Relaxed structures: Ge/Si0.65625Ge0.34375 on Ge(001)

Each layer is strained to the substrate's lattice, and an alloy is one quasirandom cell.

A superlattice of the two layers (Ge67Si29), relaxed in r2SCAN:
96
Lattice="7.9903 0 0 0 7.9903 0 0 0 33.1086" pbc="T T T"
Ge 3.996 0.002 0.7
Ge 0.009 4.013 0.715
Ge 3.985 3.991 0.69
Ge 7.987 7.969 0.728
Ge 5.986 0.001 2.13
Ge 2.002 3.998 2.129
Ge 5.987 3.992 2.112
Ge 2.003 7.986 2.129
Ge 1.999 1.997 3.535
Ge 5.991 2 3.534
Ge 2.002 5.991 3.541
Ge 5.988 5.989 3.532
Ge 0 1.998 4.944
Ge 3.995 1.998 4.947
Ge 7.988 5.992 4.943
Ge 3.996 5.992 4.95
Ge 3.996 0.001 6.359
Ge 7.989 0 6.355
Ge -0.001 3.995 6.356
Ge 3.995 3.994 6.358
Ge 1.997 0 7.768
Ge 5.993 0 7.769
Ge 1.997 3.995 7.768
Ge 5.993 3.995 7.769
Ge 1.997 1.999 9.18
Ge 5.993 1.998 9.18
Ge 1.997 5.992 9.18
Ge 5.993 5.993 9.179
Ge 3.996 2 10.592
Ge 7.989 2 10.591
Ge 0 5.991 10.59
Ge 3.995 5.991 10.591
Ge 0.001 0 11.997
Ge 3.994 0 11.998
Ge 3.997 3.996 12.007
Ge 7.989 3.996 12.005
Ge 1.997 0.002 13.409
Ge 5.994 0 13.403
Ge 1.996 3.995 13.414
Ge 5.994 3.996 13.426
Ge 1.998 1.996 14.822
Ge 5.993 1.985 14.823
Ge 1.995 5.996 14.817
Ge 5.996 6.007 14.828
Ge 0.001 1.971 16.238
Ge 3.995 1.976 16.235
Ge 0.006 6.02 16.246
Ge 3.989 6.019 16.231
Si 0.03 0.005 17.63
Ge 4.018 4.001 17.623
Ge 7.968 3.991 17.633
Si 3.967 7.988 17.61
Ge 5.982 7.986 18.939
Si 2.011 0.02 18.96
Ge 2.004 3.975 19.018
Si 5.987 4 18.998
Si 2.031 1.959 20.333
Ge 5.96 2.011 20.34
Ge 2.003 6.033 20.367
Ge 5.988 5.98 20.366
Ge 0.032 1.967 21.682
Si 3.964 1.993 21.708
Si 0 6.022 21.708
Si 3.995 5.996 21.738
Si 3.991 0.006 23.034
Ge 0.013 4.019 23.049
Si 3.983 3.988 23.038
Si 0.003 7.968 23.046
Si 5.993 0.022 24.331
Si 2.022 4.002 24.393
Si 5.969 3.974 24.365
Si 1.997 7.983 24.359
Si 1.976 1.99 25.668
Si 6.015 1.983 25.666
Si 2.004 6 25.698
Ge 5.985 6.01 25.697
Si 0.001 1.971 26.997
Ge 3.995 1.965 27.003
Si 0.03 6.018 27.027
Si 3.964 6.025 27.035
Si 0.034 0.007 28.35
Ge 4.014 4.019 28.37
Ge 7.972 3.987 28.351
Si 3.962 7.97 28.373
Si 1.998 0.022 29.712
Si 5.995 4.003 29.726
Ge 5.993 7.98 29.679
Ge 1.997 3.971 29.757
Si 2.025 1.962 31.083
Ge 5.964 2.014 31.07
Ge 1.992 6.028 31.108
Ge 5.999 5.974 31.106
Ge 0.025 1.988 32.433
Si 3.971 1.99 32.434
Si 0 5.999 32.466
Si 3.995 5.997 32.456
